Relaxed point defects in SiGe (R-3m)

Each is one defect in a periodic cell, named by the atoms that it adds and removes. Nearby atoms may have rearranged, and its site needn't be the most stable one. Unless it was free, the lattice is the bulk crystal's, which may come from another functional.

One Ge vacancy (Ge23Si24, charge -2), loosely relaxed in r2SCAN:
47
Lattice="-7.8496 2.266 -6.4136 -1.9624 -7.9309 -6.4136 -9.812 1.133 6.4136" pbc="T T T"
Ge -11.261 -4.861 -9.898
Ge -8.22 -4.754 -9.828
Si -9.74 -5.618 -7.058
Si -5.854 -5.689 -6.763
Si -11.767 -2.273 -6.834
Si -7.854 -2.227 -6.763
Si -7.884 -6.776 -6.086
Si -13.738 -3.403 -6.05
Si -9.809 -3.436 -6.079
Si -11.779 -0.002 -6.083
Si -3.913 -6.824 -5.952
Si -5.912 -3.414 -6.016
Si -7.867 0.023 -5.957
Si -17.723 -3.437 -5.922
Ge -7.819 -6.815 -3.654
Ge -11.748 0.022 -3.66
Ge -13.785 -3.41 -3.631
Ge -9.808 -3.354 -3.647
Ge -5.871 -3.392 -3.589
Ge -1.98 -3.428 -3.616
Ge -15.734 -0.041 -3.636
Ge -3.957 -0.005 -3.619
Ge -7.873 0.606 -3.493
Ge -3.943 -4.717 -2.852
Ge -6.055 -1.058 -2.854
Ge -7.885 -4.553 -2.769
Ge -15.805 -4.515 -2.768
Ge -11.783 -4.518 -2.786
Ge -17.699 -1.242 -2.767
Ge -13.739 -1.134 -2.784
Ge -9.708 -1.045 -2.845
Ge -11.653 2.324 -2.849
Si -11.785 -4.55 -0.353
Si -13.745 -1.139 -0.364
Si -9.805 -1.119 -0.417
Si -5.89 -1.124 -0.422
Si -1.939 -1.118 -0.404
Si -15.721 2.264 -0.357
Si -11.76 2.266 -0.419
Si -7.899 -4.562 -0.322
Si -9.734 1.179 0.252
Si -11.767 -2.264 0.372
Si -7.854 -2.267 0.36
Si -13.731 1.138 0.369
Ge -9.771 1.158 2.71
Ge -11.766 0.003 3.581
Ge -7.845 -0.019 3.624

One Ge vacancy (Ge23Si24, charge -1, atomic moments summing to 0.5 μB), loosely relaxed in r2SCAN:
47
Lattice="-7.8496 2.266 -6.4136 -1.9624 -7.9309 -6.4136 -9.812 1.133 6.4136" pbc="T T T"
Ge -8.183 -4.739 -9.996
Ge -11.249 -4.75 -9.883
Si -9.805 -5.655 -6.916
Si -5.872 -5.691 -6.771
Si -11.779 -2.254 -6.829
Si -7.864 -2.242 -6.773
Si -7.877 -6.801 -6.078
Si -13.746 -3.401 -6.064
Si -9.828 -3.416 -6.075
Si -11.772 0.004 -6.057
Si -17.715 -3.431 -6.036
Si -5.917 -3.417 -6.031
Si -7.853 0.022 -5.954
Si -3.908 -6.812 -5.947
Ge -13.809 -3.396 -3.652
Ge -15.736 -0.069 -3.657
Ge -7.783 -6.83 -3.648
Ge -5.889 -3.402 -3.613
Ge -1.991 -3.403 -3.622
Ge -9.804 -3.319 -3.645
Ge -11.73 0.029 -3.642
Ge -3.941 -0.028 -3.622
Ge -7.771 0.564 -3.48
Ge -3.956 -4.652 -2.842
Ge -7.892 -4.556 -2.793
Ge -15.832 -4.548 -2.778
Ge -11.804 -4.489 -2.803
Ge -17.741 -1.255 -2.782
Ge -13.745 -1.137 -2.776
Ge -6.006 -1.102 -2.844
Ge -9.699 -1.012 -2.813
Ge -11.619 2.309 -2.813
Si -7.884 -4.552 -0.362
Si -11.803 -4.543 -0.383
Si -13.746 -1.138 -0.361
Si -9.816 -1.119 -0.396
Si -5.881 -1.14 -0.419
Si -1.934 -1.115 -0.37
Si -15.724 2.247 -0.388
Si -11.767 2.258 -0.395
Si -7.858 -2.272 0.346
Si -9.779 1.154 0.329
Si -11.774 -2.272 0.371
Si -13.744 1.138 0.37
Ge -9.763 1.161 2.768
Ge -7.827 -0.052 3.606
Ge -11.755 0.009 3.618

One Si vacancy (Ge24Si23, charge -2), loosely relaxed in r2SCAN:
47
Lattice="-7.8496 2.266 -6.4136 -1.9624 -7.9309 -6.4136 -9.812 1.133 6.4136" pbc="T T T"
Ge -11.237 -4.87 -9.956
Ge -8.199 -4.746 -9.936
Ge -9.75 -5.62 -7.135
Si -11.768 -2.27 -6.879
Si -5.848 -5.688 -6.818
Si -7.849 -2.226 -6.82
Si -7.853 -6.793 -6.12
Si -13.739 -3.404 -6.099
Si -9.808 -3.398 -6.11
Si -5.91 -3.413 -6.067
Si -11.783 -0.004 -6.132
Si -3.909 -6.824 -6.01
Si -17.712 -3.431 -6.003
Si -7.861 0.023 -6.021
Ge -7.8 -6.815 -3.699
Ge -13.783 -3.407 -3.683
Ge -1.985 -3.427 -3.671
Ge -9.801 -3.338 -3.69
Ge -15.731 -0.045 -3.687
Ge -11.749 0.029 -3.71
Ge -3.951 -0.004 -3.675
Ge -5.859 -3.387 -3.638
Ge -7.869 0.594 -3.563
Ge -3.939 -4.729 -2.9
Ge -6.047 -1.054 -2.903
Ge -9.717 -1.037 -2.878
Ge -11.64 2.325 -2.884
Ge -15.808 -4.516 -2.825
Ge -11.779 -4.509 -2.838
Ge -7.877 -4.548 -2.827
Ge -17.706 -1.247 -2.826
Ge -13.738 -1.134 -2.831
Si -9.813 -1.117 -0.452
Si -5.888 -1.126 -0.469
Si -1.944 -1.121 -0.451
Si -11.764 2.261 -0.456
Si -11.785 -4.552 -0.413
Si -7.889 -4.556 -0.385
Si -13.745 -1.139 -0.412
Si -15.722 2.266 -0.421
Si -9.769 1.162 0.246
Si -11.771 -2.272 0.319
Si -7.856 -2.266 0.311
Si -13.74 1.139 0.315
Ge -9.774 1.157 2.682
Ge -11.771 -0.002 3.541
Ge -7.835 -0.021 3.567

One Si vacancy (Ge24Si23, charge -1, atomic moments summing to 0.5 μB), loosely relaxed in r2SCAN:
47
Lattice="-7.8496 2.266 -6.4136 -1.9624 -7.9309 -6.4136 -9.812 1.133 6.4136" pbc="T T T"
Ge -8.183 -4.736 -10.057
Ge -11.242 -4.746 -9.941
Ge -9.803 -5.654 -7.012
Si -11.777 -2.252 -6.877
Si -5.86 -5.693 -6.825
Si -7.859 -2.234 -6.826
Si -7.844 -6.817 -6.121
Si -17.71 -3.432 -6.091
Si -13.743 -3.403 -6.113
Si -9.824 -3.383 -6.113
Si -5.915 -3.418 -6.083
Si -11.771 0.003 -6.107
Si -3.898 -6.813 -6.004
Si -7.847 0.026 -6.011
Ge -7.773 -6.83 -3.696
Ge -13.811 -3.396 -3.704
Ge -5.889 -3.402 -3.666
Ge -1.994 -3.4 -3.675
Ge -9.801 -3.309 -3.688
Ge -15.736 -0.073 -3.704
Ge -11.729 0.034 -3.69
Ge -3.943 -0.029 -3.675
Ge -7.767 0.561 -3.543
Ge -3.956 -4.65 -2.89
Ge -11.803 -4.485 -2.856
Ge -6.006 -1.104 -2.895
Ge -9.696 -1.003 -2.854
Ge -11.609 2.313 -2.857
Ge -7.89 -4.555 -2.843
Ge -15.835 -4.548 -2.834
Ge -17.746 -1.255 -2.834
Ge -13.742 -1.137 -2.826
Si -5.878 -1.144 -0.468
Si -7.879 -4.553 -0.413
Si -11.796 -4.545 -0.438
Si -13.746 -1.14 -0.412
Si -9.816 -1.124 -0.439
Si -1.935 -1.117 -0.42
Si -15.72 2.248 -0.444
Si -11.77 2.255 -0.44
Si -11.775 -2.277 0.318
Si -7.854 -2.274 0.3
Si -13.746 1.134 0.318
Si -9.806 1.137 0.297
Ge -9.764 1.162 2.722
Ge -7.824 -0.051 3.551
Ge -11.759 0.009 3.57

One interstitial Ge atom (Ge25Si24, charge +2), relaxed in r2SCAN:
49
Lattice="-7.8496 2.266 -6.4136 -1.9624 -7.9309 -6.4136 -9.812 1.133 6.4136" pbc="T T T"
Ge -11.794 -4.682 -10.137
Ge -7.843 -4.529 -10.09
Ge -9.773 -5.644 -9.206
Si -9.803 -5.66 -6.824
Si -5.894 -5.661 -6.795
Si -11.782 -2.327 -6.77
Si -7.851 -2.275 -6.793
Si -3.917 -6.788 -6.102
Si -17.659 -3.397 -6.064
Si -5.891 -3.401 -6.061
Si -7.833 0.001 -6.102
Si -7.847 -6.778 -6.048
Si -13.755 -3.413 -6.045
Si -9.795 -3.408 -6.047
Si -11.781 -0.005 -6.002
Ge -7.833 -6.803 -3.657
Ge -13.733 -3.403 -3.656
Ge -9.812 -3.385 -3.656
Ge -5.956 -3.438 -3.68
Ge -1.901 -3.449 -3.692
Ge -15.699 0.004 -3.654
Ge -7.986 0.056 -3.723
Ge -3.933 0.074 -3.691
Ge -11.813 -0.027 -3.598
Ge -3.928 -4.725 -2.826
Ge -7.884 -4.551 -2.764
Ge -15.69 -4.489 -2.772
Ge -11.764 -4.488 -2.784
Ge -13.77 -1.154 -2.773
Ge -17.617 -1.149 -2.77
Ge -9.834 -1.148 -2.773
Ge -6.056 -1.041 -2.824
Ge -11.796 2.248 -2.776
Ge -3.92 -2.263 -2.171
Si -11.764 -4.532 -0.396
Si -7.856 -4.537 -0.375
Si -13.751 -1.143 -0.383
Si -9.808 -1.13 -0.384
Si -5.944 -1.111 -0.353
Si -1.931 -1.118 -0.401
Si -15.69 2.274 -0.396
Si -11.769 2.267 -0.386
Si -11.777 -2.265 0.327
Si -13.736 1.127 0.329
Si -9.791 1.144 0.31
Si -7.872 -2.276 0.371
Ge -9.662 1.216 2.688
Ge -11.608 0.092 3.549
Ge -7.8 -0.014 3.629

One interstitial Ge atom (Ge25Si24, charge -2), loosely relaxed in r2SCAN:
49
Lattice="-7.8496 2.266 -6.4136 -1.9624 -7.9309 -6.4136 -9.812 1.133 6.4136" pbc="T T T"
Ge -11.743 -4.503 -10.069
Ge -7.838 -4.508 -10.034
Ge -9.785 -5.675 -9.194
Si -5.545 -5.504 -6.947
Si -9.929 -5.676 -6.827
Si -13.81 -5.576 -6.82
Si -7.803 -2.293 -6.799
Si -11.745 -2.238 -6.798
Si -3.809 -6.773 -6.056
Si -9.767 -3.428 -6.061
Si -13.697 -3.312 -6.099
Si -5.719 -3.258 -6.135
Si -11.742 0.047 -6.074
Si -17.647 -3.397 -6.022
Si -7.886 -0.032 -6.027
Ge -7.555 -5.377 -5.829
Ge -5.859 -3.416 -3.738
Ge -1.952 -3.375 -3.661
Ge -13.671 -3.317 -3.716
Ge -3.909 0.041 -3.684
Ge -11.749 0.054 -3.679
Ge -7.891 -6.776 -3.618
Ge -9.798 -3.388 -3.649
Ge -7.869 -0.016 -3.63
Ge -15.699 0.069 -3.649
Ge -15.614 -4.469 -2.875
Ge -5.855 -1.141 -2.853
Ge -11.759 -4.494 -2.789
Ge -3.898 -4.494 -2.789
Ge -17.643 -1.095 -2.779
Ge -9.828 -1.125 -2.766
Ge -13.71 -1.05 -2.813
Ge -11.766 2.325 -2.823
Ge -7.827 -4.502 -2.742
Si -5.894 -1.278 -0.47
Si -11.704 -4.501 -0.381
Si -9.823 -1.12 -0.372
Si -1.957 -1.111 -0.389
Si -13.648 -0.983 -0.412
Si -7.903 -4.546 -0.322
Si -15.801 2.26 -0.306
Si -13.757 1.242 0.337
Si -9.941 1.175 0.34
Si -7.88 -2.283 0.359
Si -11.755 -2.23 0.357
Si -6.925 0.398 0.67
Ge -9.845 1.171 2.748
Ge -11.773 0.033 3.618
Ge -7.9 0.053 3.721

One interstitial Ge atom (Ge25Si24, charge -1, atomic moments summing to 0.4 μB), loosely relaxed in r2SCAN:
49
Lattice="-7.8496 2.266 -6.4136 -1.9624 -7.9309 -6.4136 -9.812 1.133 6.4136" pbc="T T T"
Ge -11.746 -4.495 -10.074
Ge -7.838 -4.508 -10.04
Ge -9.795 -5.671 -9.207
Si -5.548 -5.496 -6.936
Si -9.962 -5.658 -6.835
Si -13.794 -5.585 -6.825
Si -7.801 -2.262 -6.807
Si -11.736 -2.236 -6.808
Si -3.809 -6.774 -6.058
Si -9.757 -3.412 -6.064
Si -13.686 -3.328 -6.096
Si -5.732 -3.253 -6.122
Si -11.743 0.04 -6.07
Si -17.64 -3.401 -6.029
Si -7.888 -0.013 -6.026
Ge -7.58 -5.366 -5.796
Ge -9.808 -3.383 -3.658
Ge -5.863 -3.39 -3.716
Ge -1.951 -3.371 -3.662
Ge -13.68 -3.328 -3.71
Ge -15.699 0.045 -3.663
Ge -11.757 0.045 -3.676
Ge -3.903 0.047 -3.679
Ge -7.908 -6.799 -3.56
Ge -7.872 -0.012 -3.633
Ge -15.623 -4.47 -2.866
Ge -11.761 -4.501 -2.793
Ge -7.834 -4.488 -2.765
Ge -3.901 -4.489 -2.795
Ge -17.646 -1.098 -2.787
Ge -13.714 -1.065 -2.811
Ge -9.83 -1.126 -2.772
Ge -5.856 -1.117 -2.845
Ge -11.755 2.313 -2.824
Si -5.887 -1.256 -0.466
Si -11.701 -4.503 -0.388
Si -9.818 -1.134 -0.38
Si -1.962 -1.105 -0.391
Si -13.642 -0.99 -0.414
Si -7.877 -4.557 -0.347
Si -15.785 2.259 -0.308
Si -7.868 -2.292 0.343
Si -13.746 1.235 0.34
Si -9.931 1.152 0.339
Si -11.749 -2.239 0.354
Si -6.92 0.427 0.696
Ge -9.836 1.166 2.746
Ge -11.772 0.033 3.619
Ge -7.919 0.014 3.718

One interstitial Si atom (Ge24Si25, charge -2), loosely relaxed in r2SCAN:
49
Lattice="-7.8496 2.266 -6.4136 -1.9624 -7.9309 -6.4136 -9.812 1.133 6.4136" pbc="T T T"
Ge -11.801 -4.552 -10.112
Ge -7.87 -4.493 -10.122
Ge -9.834 -5.621 -9.174
Si -8.67 -5.183 -7.055
Si -11.109 -5.198 -6.959
Si -5.823 -5.664 -6.788
Si -11.725 -2.4 -6.792
Si -7.776 -2.132 -6.753
Si -3.856 -6.777 -6.11
Si -5.854 -3.398 -6.055
Si -17.576 -3.332 -6.102
Si -11.76 -0.065 -6.063
Si -13.7 -3.483 -6.043
Si -9.685 -3.322 -6.006
Si -7.846 0.106 -6.003
Ge -5.859 -3.405 -3.659
Ge -11.776 -0.036 -3.653
Ge -7.83 -6.856 -3.566
Ge -9.79 -3.455 -3.641
Ge -13.757 -3.426 -3.648
Ge -1.965 -3.418 -3.638
Ge -15.69 -0.013 -3.63
Ge -7.869 0.017 -3.582
Ge -3.969 -0.005 -3.619
Ge -11.777 -4.558 -2.807
Ge -3.909 -4.563 -2.784
Ge -15.74 -4.522 -2.777
Ge -7.799 -4.55 -2.79
Ge -13.722 -1.156 -2.77
Ge -9.813 -1.174 -2.772
Ge -17.641 -1.109 -2.748
Ge -5.907 -1.148 -2.748
Ge -11.747 2.204 -2.701
Si -11.746 -4.559 -0.404
Si -7.769 -4.543 -0.389
Si -13.736 -1.151 -0.372
Si -9.844 -1.232 -0.372
Si -5.893 -1.17 -0.352
Si -2.012 -1.144 -0.335
Si -11.918 2.168 -0.309
Si -15.737 2.324 -0.347
Si -11.794 -2.322 0.367
Si -7.828 -2.279 0.375
Si -13.859 1.117 0.392
Si -10.039 0.934 0.477
Si -5.709 1.035 0.47
Ge -9.864 1.069 2.835
Ge -11.83 -0.034 3.688
Ge -7.862 -0.018 3.671

One interstitial Si atom (Ge24Si25, charge -4), loosely relaxed in r2SCAN:
49
Lattice="-7.8496 2.266 -6.4136 -1.9624 -7.9309 -6.4136 -9.812 1.133 6.4136" pbc="T T T"
Ge -7.874 -4.504 -10.079
Ge -11.796 -4.391 -9.941
Ge -9.817 -5.627 -9.184
Si -8.186 -2.089 -6.981
Si -9.77 -5.658 -6.763
Si -5.992 -5.58 -6.755
Si -11.818 -2.392 -6.469
Si -6.305 -3.22 -6.245
Si -17.674 -3.375 -6.066
Si -7.886 0.104 -6.107
Si -3.944 -6.586 -5.978
Si -9.804 -3.421 -5.951
Si -11.677 -0.055 -5.969
Si -13.782 -3.51 -5.938
Si -3.935 -4.108 -5.152
Ge -5.886 -3.429 -3.809
Ge -2.065 -3.303 -3.819
Ge -15.7 -0.065 -3.656
Ge -7.785 0.04 -3.717
Ge -3.939 0.012 -3.654
Ge -7.842 -6.885 -3.632
Ge -13.753 -3.465 -3.558
Ge -9.704 -3.452 -3.572
Ge -11.727 -0.033 -3.574
Ge -17.789 -1.051 -2.925
Ge -7.736 -4.614 -2.761
Ge -5.853 -1.195 -2.798
Ge -9.684 -1.13 -2.811
Ge -15.745 -4.527 -2.735
Ge -11.713 -4.531 -2.744
Ge -13.726 -1.167 -2.723
Ge -11.733 2.244 -2.737
Ge -3.934 -4.415 -2.378
Si -7.815 -4.584 -0.357
Si -11.752 -4.424 -0.355
Si -5.775 -1.223 -0.363
Si -9.556 -1.104 -0.429
Si -15.708 2.258 -0.384
Si -13.834 -1.198 -0.321
Si -2.032 -1.033 -0.321
Si -11.769 2.183 -0.346
Si -11.546 -2.068 0.102
Si -7.704 -2.313 0.367
Si -13.734 1.087 0.357
Si -9.736 1.142 0.366
Si -5.863 1.059 0.385
Ge -9.803 1.121 2.773
Ge -7.848 -0.051 3.632
Ge -11.784 0.034 3.657

One interstitial Si atom (Ge24Si25, charge +1, atomic moments summing to 0.3 μB), loosely relaxed in r2SCAN:
49
Lattice="-7.8496 2.266 -6.4136 -1.9624 -7.9309 -6.4136 -9.812 1.133 6.4136" pbc="T T T"
Ge -11.715 -4.509 -10.186
Ge -7.801 -4.509 -10.07
Ge -9.734 -5.685 -9.212
Si -11.928 -4.635 -7.682
Si -9.743 -5.685 -6.754
Si -5.869 -5.673 -6.81
Si -7.825 -2.263 -6.8
Si -11.748 -2.218 -6.755
Si -3.862 -6.774 -6.174
Si -17.626 -3.403 -6.053
Si -5.879 -3.425 -6.055
Si -7.859 0.004 -6.054
Si -7.762 -6.818 -6.027
Si -13.741 -3.407 -6.037
Si -9.752 -3.375 -6.027
Si -11.738 0.065 -6.025
Ge -5.891 -3.397 -3.657
Ge -1.912 -3.384 -3.654
Ge -7.838 -0.022 -3.656
Ge -7.863 -6.777 -3.632
Ge -13.718 -3.412 -3.634
Ge -9.776 -3.388 -3.644
Ge -15.674 0.002 -3.647
Ge -11.749 -0.037 -3.63
Ge -3.936 -0.018 -3.615
Ge -15.684 -4.544 -2.788
Ge -11.73 -4.519 -2.795
Ge -7.825 -4.523 -2.777
Ge -3.896 -4.473 -2.797
Ge -17.623 -1.12 -2.782
Ge -13.722 -1.137 -2.781
Ge -9.78 -1.133 -2.774
Ge -5.88 -1.142 -2.759
Ge -11.808 2.238 -2.793
Si -11.7 -4.5 -0.4
Si -7.838 -4.536 -0.383
Si -13.74 -1.182 -0.384
Si -9.8 -1.136 -0.38
Si -5.88 -1.142 -0.366
Si -1.952 -1.132 -0.396
Si -15.735 2.272 -0.384
Si -11.92 2.172 -0.294
Si -7.829 -2.264 0.371
Si -11.752 -2.247 0.364
Si -13.862 1.052 0.411
Si -9.814 1.119 0.372
Ge -9.804 1.139 2.776
Ge -11.767 0.004 3.626
Ge -7.838 -0.004 3.631

One interstitial Si atom (Ge24Si25, charge -1, atomic moments summing to 0.3 μB), loosely relaxed in r2SCAN:
49
Lattice="-7.8496 2.266 -6.4136 -1.9624 -7.9309 -6.4136 -9.812 1.133 6.4136" pbc="T T T"
Ge -11.799 -4.542 -10.085
Ge -7.815 -4.491 -10.126
Ge -9.784 -5.626 -9.253
Si -8.704 -5.177 -7.087
Si -11.119 -5.187 -7.023
Si -5.816 -5.682 -6.773
Si -11.753 -2.39 -6.787
Si -7.774 -2.171 -6.759
Si -3.857 -6.807 -6.084
Si -17.585 -3.348 -6.105
Si -13.735 -3.463 -6.032
Si -5.848 -3.412 -6.045
Si -9.704 -3.294 -6.003
Si -11.769 -0.064 -6.047
Si -7.847 0.074 -6.004
Ge -5.855 -3.402 -3.651
Ge -7.844 -6.84 -3.575
Ge -13.747 -3.421 -3.636
Ge -9.786 -3.441 -3.629
Ge -1.961 -3.42 -3.632
Ge -15.685 -0.009 -3.629
Ge -11.779 -0.027 -3.644
Ge -7.86 -0.01 -3.589
Ge -3.954 -0.01 -3.62
Ge -11.771 -4.554 -2.796
Ge -3.908 -4.555 -2.774
Ge -15.714 -4.535 -2.765
Ge -7.8 -4.542 -2.787
Ge -13.723 -1.153 -2.764
Ge -9.819 -1.164 -2.763
Ge -17.64 -1.114 -2.755
Ge -5.892 -1.146 -2.748
Ge -11.759 2.223 -2.718
Si -11.747 -4.564 -0.396
Si -7.789 -4.528 -0.392
Si -13.735 -1.161 -0.365
Si -9.844 -1.223 -0.364
Si -5.89 -1.173 -0.353
Si -2.004 -1.165 -0.338
Si -11.922 2.188 -0.315
Si -15.74 2.306 -0.35
Si -11.792 -2.324 0.377
Si -7.834 -2.271 0.38
Si -13.858 1.107 0.394
Si -10.05 0.95 0.481
Si -5.73 1.04 0.46
Ge -9.86 1.079 2.838
Ge -11.819 -0.036 3.685
Ge -7.865 -0.017 3.667

One interstitial Si atom (Ge48Si49, charge +2), relaxed in r2SCAN:
97
Lattice="3.9248 -11.3299 -6.4136 7.8496 -9.0639 6.4136 -9.812 -10.1969 0" pbc="T T T"
Si -3.921 -20.391 -6.067
Si -1.964 -16.992 -6.052
Ge 1.964 -10.196 -3.794
Ge -1.958 -23.794 -3.655
Ge -3.88 -20.365 -3.666
Ge 0.008 -20.392 -3.652
Ge -5.843 -16.977 -3.664
Ge -1.947 -16.995 -3.655
Ge -3.918 -13.598 -3.658
Ge 0.011 -13.641 -3.662
Ge 3.921 -13.643 -3.661
Ge 1.963 -17.012 -3.648
Ge -0.005 -24.922 -2.781
Ge -1.947 -21.532 -2.788
Ge 1.96 -21.527 -2.781
Ge -3.908 -18.113 -2.779
Ge 0.001 -18.129 -2.783
Ge 3.926 -18.119 -2.779
Ge -5.888 -14.712 -2.789
Ge -1.97 -14.73 -2.785
Ge 1.964 -14.749 -2.778
Ge 5.901 -14.725 -2.781
Ge -0.054 -11.359 -2.819
Ge 3.989 -11.363 -2.827
Ge -3.933 -11.335 -2.785
Ge 1.965 -7.859 -2.817
Si 1.969 -10.208 -1.302
Si 1.987 -28.313 -0.413
Si 0.004 -24.925 -0.384
Si 3.931 -24.923 -0.387
Si -1.932 -21.524 -0.392
Si 1.971 -21.525 -0.385
Si 5.888 -21.529 -0.378
Si -3.899 -18.121 -0.385
Si 0.007 -18.132 -0.388
Si 3.923 -18.128 -0.382
Si 7.828 -18.12 -0.406
Si 1.969 -14.758 -0.385
Si 5.899 -14.754 -0.385
Si -5.869 -14.713 -0.393
Si -1.962 -14.75 -0.389
Si 3.987 -11.369 -0.352
Si -7.849 -11.33 -0.389
Si -3.94 -11.322 -0.388
Si -5.889 -7.926 -0.391
Si -1.987 -7.916 -0.38
Si -0.011 -4.522 -0.388
Si -0.052 -11.36 -0.343
Si 1.958 -7.869 -0.346
Si 9.816 -19.261 0.214
Si 1.966 -26.054 0.349
Si 0.016 -22.658 0.36
Si 3.927 -22.657 0.359
Si 7.849 -22.659 0.351
Si -1.949 -19.262 0.364
Si 1.966 -19.259 0.363
Si 5.885 -19.258 0.351
Si -3.926 -15.858 0.367
Si -0.001 -15.867 0.365
Si 3.938 -15.864 0.371
Si 7.863 -15.866 0.355
Si -5.892 -12.452 0.363
Si -2.031 -12.499 0.389
Si 1.97 -12.503 0.396
Si 5.968 -12.502 0.38
Si -3.935 -9.058 0.366
Si -0.037 -9.037 0.403
Si 3.958 -9.042 0.395
Si -1.963 -5.652 0.371
Si 1.966 -5.584 0.377
Si 0.002 -2.253 0.353
Ge 0.004 -22.652 2.757
Ge -1.949 -19.262 2.759
Ge 1.966 -19.26 2.76
Ge 5.853 -19.234 2.75
Ge -3.918 -15.855 2.763
Ge 0.01 -15.865 2.759
Ge 3.918 -15.861 2.767
Ge 7.812 -15.844 2.757
Ge -1.963 -12.466 2.782
Ge 1.969 -12.467 2.795
Ge 5.889 -12.472 2.771
Ge 0.005 -9.067 2.802
Ge 3.931 -9.064 2.796
Ge 1.959 -5.665 2.768
Ge 0.007 -20.388 3.625
Ge -1.956 -16.99 3.604
Ge 1.963 -16.996 3.626
Ge 5.874 -16.983 3.64
Ge -0.005 -13.602 3.628
Ge 3.934 -13.599 3.633
Ge 7.86 -13.577 3.631
Ge 1.97 -10.195 3.638
Ge 5.905 -10.203 3.609
Ge 3.927 -6.776 3.614
Si 3.923 -13.602 6.032
Si 5.885 -10.227 6.001
